Relaxed surfaces of SiGe3O8 (P-4)

Miller indices refer to the conventional cell with roughly a = 4.9 Å, c = 7.7 Å. A slab's termination, or an adsorbate's site, needn't be the most stable one. Unless it was free, the lattice is the bulk crystal's, which may come from another functional.

A (100) slab (18 Ge, 48 O and 6 Si atoms), relaxed in r2SCAN with the first 32 atoms held:
72
Lattice="4.9857 0 0 0 15.0547 0 0 0 28.8572" pbc="T T F"
O 1.251 4.736 11.2
O 1.251 12.264 11.2
Ge 2.493 3.764 11.936
Ge 0 5.698 11.936
Ge 2.493 11.291 11.936
Ge 0 13.226 11.936
O 3.734 4.736 12.672
O 3.734 12.264 12.672
O 1.757 2.791 13.177
O 0.661 6.647 13.234
O 1.757 10.318 13.177
O 0.661 14.174 13.234
O 3.791 0.88 13.767
O 3.791 8.408 13.767
Si 0 0 14.429
Ge 2.493 1.829 14.429
Si 0 7.527 14.429
Ge 2.493 9.356 14.429
O 1.195 0.88 15.09
O 1.195 8.408 15.09
O 4.324 6.647 15.623
O 4.324 14.174 15.623
O 3.229 2.791 15.68
O 3.229 10.318 15.68
O 1.251 4.736 16.186
O 1.251 12.264 16.186
Ge 2.493 3.764 16.921
Ge 0 5.698 16.921
Ge 2.493 11.291 16.921
Ge 0 13.226 16.921
O 3.734 4.736 17.657
O 3.734 12.264 17.657
O 4.318 3.111 8.167
O 0.113 5.994 8.41
O 2.062 3.786 8.541
Ge 0.457 4.289 8.595
O 1.739 10.85 8.595
O 1.032 13.772 8.645
O 3.643 8.342 8.682
O 3.959 0.666 8.786
Ge 2.998 2.178 9.137
Si 4.774 7.353 9.323
Ge 2.012 12.487 9.282
Si 0.369 0.086 9.401
O 1.462 1.286 9.373
Ge 2.4 9.388 9.391
O 1.121 8.218 9.555
O 3.532 12.514 9.995
O 4.258 6.728 10.736
O 3.369 2.829 10.753
O 3.004 9.927 10.929
O 4.985 14.631 10.893
O 1.982 2.4 17.928
O 0.001 7.104 17.964
O 1.617 10.357 18.104
O 0.728 14.255 18.121
O 1.454 4.986 18.862
O 3.865 0.691 19.302
Ge 2.586 1.86 19.467
Si 4.617 7.614 19.456
O 3.524 8.813 19.484
Si 0.212 14.88 19.534
Ge 2.974 4.959 19.575
Ge 1.988 9.705 19.72
O 1.026 8.194 20.071
O 1.342 0.815 20.176
O 3.953 6.245 20.212
O 3.247 3.322 20.262
O 2.923 11.314 20.316
Ge 4.529 11.816 20.262
O 4.873 13.522 20.447
O 0.667 10.638 20.69

A (120) slab (30 Ge, 80 O and 10 Si atoms), relaxed in r2SCAN with the first 46 atoms held:
120
Lattice="11.1484 0 0 0 15.0547 0 0 0 25.0484" pbc="T T F"
O 2.554 2.791 10.516
O 2.554 10.318 10.516
Ge 1.115 3.764 10.619
Ge 6.689 5.698 10.619
Ge 1.115 11.291 10.619
Ge 6.689 13.226 10.619
O 10.824 2.791 10.722
O 10.824 10.318 10.722
O 4.517 0.88 10.869
O 4.517 8.408 10.869
O 5.471 4.736 11.409
O 5.471 12.264 11.409
Si 8.919 0 11.734
Ge 3.345 1.829 11.734
O 10.283 6.647 11.677
Si 8.919 7.527 11.734
Ge 3.345 9.356 11.734
O 10.283 14.174 11.677
O 7.554 6.647 11.791
O 7.554 14.174 11.791
O 1.218 4.736 12.059
O 1.218 12.264 12.059
O 2.172 0.88 12.599
O 2.172 8.408 12.599
O 7.014 2.791 12.746
O 7.014 10.318 12.746
Ge 5.574 3.764 12.849
Ge 0 5.698 12.849
Ge 5.574 11.291 12.849
Ge 0 13.226 12.849
O 4.135 2.791 12.952
O 4.135 10.318 12.952
O 8.976 0.88 13.098
O 8.976 8.408 13.098
O 9.931 4.736 13.639
O 9.931 12.264 13.639
O 3.594 6.647 13.906
O 3.594 14.174 13.906
Si 2.23 0 13.964
Ge 7.804 1.829 13.964
O 0.865 6.647 14.021
Si 2.23 7.527 13.964
Ge 7.804 9.356 13.964
O 0.865 14.174 14.021
O 5.677 4.736 14.288
O 5.677 12.264 14.288
Ge 5.333 2.982 7.175
O 1.171 6.245 7.29
O 6.516 11.06 7.325
O 1.577 13.869 7.28
O 6.997 3.954 7.496
O 9.942 13.652 7.511
O 3.545 4.266 7.739
Si 0.115 14.303 7.867
O 3.787 11.704 8.044
O 9.716 5.495 8.071
Ge 2.567 5.546 8.172
O 4.536 8.849 8.197
O 9.44 2.75 8.288
Ge 5.098 10.517 8.289
O 5.149 1.562 8.386
Ge 8.448 4.208 8.395
Si 11.111 6.214 8.402
O 9.121 10.123 8.384
Ge 2.706 13.055 8.397
O 0.188 0.637 8.743
Ge 7.616 10.978 8.754
O 10.955 7.773 8.927
O 3.485 14.475 8.99
O 3.233 6.828 9.155
O 1.313 12.44 9.32
Si 4.803 0.332 9.358
O 1.001 5.077 9.351
O 5.898 6.735 9.427
Si 4.582 7.708 9.395
O 6.007 14.298 9.443
Ge 10.131 1.707 9.488
Ge 10.049 9.184 9.543
O 6.207 10.329 9.684
O 7.966 12.375 9.741
O 7.969 4.677 10.014
O 8.898 0.868 10.364
O 8.774 8.46 10.442
O 6.57 8.375 14.698
O 6.588 0.974 14.889
O 8.193 14.017 15.011
Ge 4.409 5.606 15.102
Ge 4.456 13.172 15.091
O 0.082 2.935 15.182
O 8.498 2.864 15.19
Ge 9.823 4.004 15.219
O 2.203 8.591 15.241
O 8.529 10.38 15.201
Ge 9.888 11.484 15.203
O 2.122 0.934 15.281
O 0.21 10.535 15.344
O 3.321 11.99 15.834
Si 6.947 14.765 15.846
O 3.169 4.62 15.886
Ge 0.729 1.639 16.124
O 5.276 6.613 16.218
Si 6.439 7.751 16.194
Ge 0.728 9.119 16.227
O 5.513 14.04 16.182
Ge 3.32 10.312 16.343
O 9.742 5.203 16.439
O 10.688 7.942 16.433
O 5.069 9.98 16.377
Ge 9.359 14.308 16.362
O 9.987 12.666 16.526
O 10.695 0.401 16.55
O 7.865 7.321 16.738
Ge 3.295 3.076 16.771
O 4.743 2.418 17.112
O 5.698 8.959 17.174
O 7.906 14.954 17.203
O 1.709 2.519 17.318
Ge 9.494 6.755 17.328
O 1.963 9.892 17.345
O 9.773 6.779 18.938
